Relaxed crystal structures

PdSnGe (P4/nmm), relaxed in r2SCAN:
{"group": "P4/nmm", "origin": 2, "cell": {"a": 3.96, "c": 7.35}, "sites": [["Pd", "2c", 0.25, 0.25, 0.245], ["Sn", "2c", 0.25, 0.25, 0.6245], ["Ge", "2a", 0.75, 0.25, 0]]}

PdSnGe (Cmce), relaxed in r2SCAN:
{"group": "Cmce", "cell": {"a": 12.109, "b": 6.245, "c": 6.238}, "sites": [["Pd", "8d", 0.1107, 0, 0], ["Ge", "8f", 0, 0.3522, 0.1502], ["Sn", "8e", 0.25, 0.2544, 0.25]]}

PdSnGe (P4/nmm), relaxed in r2SCAN:
{"group": "P4/nmm", "origin": 2, "cell": {"a": 4.465, "c": 6.139}, "sites": [["Pd", "2c", 0.25, 0.25, 0.2253], ["Sn", "2b", 0.75, 0.25, 0.5], ["Ge", "2a", 0.75, 0.25, 0]]}

PdSnGe (Pmn21), relaxed in r2SCAN:
{"group": "Pmn2_1", "cell": {"a": 3.108, "b": 6.185, "c": 6.295}, "sites": [["Pd", "2a", 0, 0.2304, 0], ["Sn", "2a", 0, 0.4222, 0.3898], ["Ge", "2a", 0, 0.0576, 0.6358]]}

PdSnGe (P3m1), relaxed in r2SCAN:
{"group": "P3m1", "cell": {"a": 3.983, "c": 14.206}, "sites": [["Ge", "1b", "1/3", "2/3", 0], ["Pd", "1a", 0, 0, 0.0753], ["Sn", "1c", "2/3", "1/3", 0.1781], ["Pd", "1a", 0, 0, 0.281], ["Sn", "1b", "1/3", "2/3", 0.3817], ["Pd", "1a", 0, 0, 0.4844], ["Sn", "1c", "2/3", "1/3", 0.5819], ["Ge", "1c", "2/3", "1/3", 0.7689], ["Ge", "1b", "1/3", "2/3", 0.8269]]}

PdSnGe (P3m1), relaxed in r2SCAN:
{"group": "P3m1", "cell": {"a": 4.044, "c": 112.014}, "sites": [["Ge", "1b", "1/3", "2/3", 0], ["Pd", "1a", 0, 0, 0.0092], ["Pd", "1a", 0, 0, 0.035], ["Pd", "1a", 0, 0, 0.0601], ["Pd", "1a", 0, 0, 0.0852], ["Pd", "1a", 0, 0, 0.1103], ["Pd", "1a", 0, 0, 0.1355], ["Pd", "1a", 0, 0, 0.1607], ["Pd", "1a", 0, 0, 0.1858], ["Pd", "1a", 0, 0, 0.211], ["Pd", "1a", 0, 0, 0.2362], ["Pd", "1a", 0, 0, 0.2613], ["Pd", "1a", 0, 0, 0.2865], ["Pd", "1a", 0, 0, 0.3117], ["Pd", "1a", 0, 0, 0.3369], ["Pd", "1a", 0, 0, 0.362], ["Pd", "1a", 0, 0, 0.3872], ["Pd", "1a", 0, 0, 0.4124], ["Pd", "1a", 0, 0, 0.4376], ["Pd", "1a", 0, 0, 0.4627], ["Pd", "1a", 0, 0, 0.4879], ["Pd", "1a", 0, 0, 0.513], ["Pd", "1a", 0, 0, 0.5382], ["Pd", "1a", 0, 0, 0.5633], ["Pd", "1a", 0, 0, 0.5884], ["Pd", "1a", 0, 0, 0.6138], ["Sn", "1c", "2/3", "1/3", 0.022], ["Sn", "1b", "1/3", "2/3", 0.0475], ["Sn", "1c", "2/3", "1/3", 0.0727], ["Sn", "1b", "1/3", "2/3", 0.0978], ["Sn", "1c", "2/3", "1/3", 0.1229], ["Sn", "1b", "1/3", "2/3", 0.1481], ["Sn", "1c", "2/3", "1/3", 0.1732], ["Sn", "1b", "1/3", "2/3", 0.1984], ["Sn", "1c", "2/3", "1/3", 0.2236], ["Sn", "1b", "1/3", "2/3", 0.2488], ["Sn", "1c", "2/3", "1/3", 0.2739], ["Sn", "1b", "1/3", "2/3", 0.2991], ["Sn", "1c", "2/3", "1/3", 0.3243], ["Sn", "1b", "1/3", "2/3", 0.3495], ["Sn", "1c", "2/3", "1/3", 0.3746], ["Sn", "1b", "1/3", "2/3", 0.3998], ["Sn", "1c", "2/3", "1/3", 0.425], ["Sn", "1b", "1/3", "2/3", 0.4502], ["Sn", "1c", "2/3", "1/3", 0.4753], ["Sn", "1b", "1/3", "2/3", 0.5005], ["Sn", "1c", "2/3", "1/3", 0.5256], ["Sn", "1b", "1/3", "2/3", 0.5507], ["Sn", "1c", "2/3", "1/3", 0.5758], ["Sn", "1b", "1/3", "2/3", 0.601], ["Sn", "1c", "2/3", "1/3", 0.6258], ["Ge", "1c", "2/3", "1/3", 0.6495], ["Ge", "1a", 0, 0, 0.6568], ["Ge", "1a", 0, 0, 0.6787], ["Ge", "1b", "1/3", "2/3", 0.6859], ["Ge", "1b", "1/3", "2/3", 0.7079], ["Ge", "1c", "2/3", "1/3", 0.7151], ["Ge", "1c", "2/3", "1/3", 0.7371], ["Ge", "1a", 0, 0, 0.7443], ["Ge", "1a", 0, 0, 0.7665], ["Ge", "1c", "2/3", "1/3", 0.7737], ["Ge", "1c", "2/3", "1/3", 0.7957], ["Ge", "1b", "1/3", "2/3", 0.8029], ["Ge", "1b", "1/3", "2/3", 0.8248], ["Ge", "1a", 0, 0, 0.8321], ["Ge", "1a", 0, 0, 0.854], ["Ge", "1c", "2/3", "1/3", 0.8613], ["Ge", "1c", "2/3", "1/3", 0.8832], ["Ge", "1b", "1/3", "2/3", 0.8905], ["Ge", "1b", "1/3", "2/3", 0.9124], ["Ge", "1a", 0, 0, 0.9197], ["Ge", "1a", 0, 0, 0.9416], ["Ge", "1c", "2/3", "1/3", 0.9489], ["Ge", "1c", "2/3", "1/3", 0.9709], ["Ge", "1b", "1/3", "2/3", 0.9781]]}

PdSnGe (C2/m), relaxed in r2SCAN:
{"group": "C2/m", "cell": {"a": 127.727, "b": 3.991, "c": 5.883, "beta": 90.39}, "sites": [["Sn", "4i", 0.2547, 0, 0.1943], ["Sn", "4i", 0.3064, 0, 0.2016], ["Sn", "4i", 0.358, 0, 0.2101], ["Pd", "4i", 0.7657, 0, -0.0065], ["Pd", "4i", 0.8173, 0, 0.0005], ["Pd", "4i", 0.8687, 0, 0.0107], ["Pd", "4i", 0.7601, 0, 0.4925], ["Pd", "4i", 0.8117, 0, 0.4996], ["Pd", "4i", 0.8633, 0, 0.5071], ["Sn", "4i", 0.2711, 0, 0.6965], ["Sn", "4i", 0.3227, 0, 0.703], ["Sn", "4i", 0.3743, 0, 0.7079], ["Sn", "4i", 0.7805, 0, 0.311], ["Sn", "4i", 0.8322, 0, 0.3181], ["Sn", "4i", 0.8842, 0, 0.329], ["Pd", "4i", 0.2915, 0, 0.5148], ["Pd", "4i", 0.3431, 0, 0.5228], ["Pd", "4i", 0.395, 0, 0.5445], ["Pd", "4i", 0.2859, 0, 1.014], ["Pd", "4i", 0.3375, 0, 0.0212], ["Pd", "4i", 0.388, 0, 0.0343], ["Sn", "4i", 0.7969, 0, 0.8132], ["Sn", "4i", 0.8485, 0, 0.8218], ["Sn", "4i", 0.8995, 0, 0.8356], ["Ge", "4i", 0.9155, 0, 0.1269], ["Ge", "4i", 0.413, 0, 0.3733], ["Ge", "4i", 0.9303, 0, 0.8636], ["Ge", "4i", 0.4294, 0, 0.6133], ["Ge", "4i", 0.9457, 0, 0.1184], ["Ge", "4i", 0.4452, 0, 0.3682], ["Ge", "4i", 0.9612, 0, 0.8695], ["Ge", "4i", 0.4609, 0, 0.6194], ["Ge", "4i", 0.9767, 0, 0.122], ["Ge", "4i", 0.4765, 0, 0.3718], ["Ge", "4i", 0.9922, 0, 0.8738], ["Ge", "4i", 0.4922, 0, 0.624]]}

PdSnGe (C2/m), relaxed in r2SCAN:
{"group": "C2/m", "cell": {"a": 43.21, "b": 3.998, "c": 5.839, "beta": 91.24}, "sites": [["Sn", "4i", 0.2642, 0, 0.1969], ["Pd", "4i", 0.7958, 0, 0.0007], ["Pd", "4i", 0.7803, 0, 0.4953], ["Sn", "4i", 0.3126, 0, 0.7023], ["Sn", "4i", 0.8416, 0, 0.3244], ["Pd", "4i", 0.3738, 0, 0.541], ["Pd", "4i", 0.354, 0, 0.031], ["Sn", "4i", 0.8872, 0, 0.8308], ["Ge", "4i", 0.9343, 0, 0.1316], ["Ge", "4i", 0.4271, 0, 0.3769], ["Ge", "4i", 0.9774, 0, 0.868], ["Ge", "4i", 0.4763, 0, 0.6177]]}

PdSnGe (P3m1), relaxed in r2SCAN:
{"group": "P3m1", "cell": {"a": 4.029, "c": 27.259}, "sites": [["Ge", "1b", "1/3", "2/3", 0], ["Pd", "1a", 0, 0, 0.0571], ["Sn", "1c", "2/3", "1/3", 0.1072], ["Pd", "1a", 0, 0, 0.161], ["Sn", "1b", "1/3", "2/3", 0.2129], ["Pd", "1a", 0, 0, 0.2649], ["Sn", "1c", "2/3", "1/3", 0.3166], ["Pd", "1a", 0, 0, 0.3684], ["Sn", "1b", "1/3", "2/3", 0.42], ["Pd", "1a", 0, 0, 0.4719], ["Sn", "1c", "2/3", "1/3", 0.5237], ["Pd", "1a", 0, 0, 0.5769], ["Sn", "1b", "1/3", "2/3", 0.6255], ["Ge", "1b", "1/3", "2/3", 0.7231], ["Ge", "1c", "2/3", "1/3", 0.7529], ["Ge", "1c", "2/3", "1/3", 0.8439], ["Ge", "1a", 0, 0, 0.8733], ["Ge", "1a", 0, 0, 0.9639]]}

PdSnGe (Cmce), relaxed in r2SCAN:
{"group": "Cmce", "cell": {"a": 11.625, "b": 6.364, "c": 6.352}, "sites": [["Pd", "8d", 0.1275, 0, 0], ["Sn", "8f", 0, 0.3399, 0.1613], ["Ge", "8e", 0.25, 0.2512, 0.25]]}

PdSnGe (Pmn21), relaxed in PBEsol:
{"group": "Pmn2_1", "cell": {"a": 3.063, "b": 6.168, "c": 6.261}, "sites": [["Pd", "2a", 0, 0.2315, 0], ["Sn", "2a", 0, 0.4202, 0.3893], ["Ge", "2a", 0, 0.0564, 0.6404]]}

PdSnGe (P21/m), relaxed in r2SCAN:
{"group": "P2_1/m", "cell": {"a": 5.445, "b": 3.96, "c": 11.438, "beta": 92.32}, "sites": [["Pd", "2e", 0.1226, 0.25, 0.2859], ["Pd", "2e", 0.3511, 0.25, 0.0518], ["Sn", "2e", 0.5645, 0.25, 0.7847], ["Sn", "2e", 0.8563, 0.25, 0.0866], ["Ge", "2e", 0.1262, 0.25, 0.6589], ["Ge", "2e", 0.3617, 0.25, 0.4773]]}
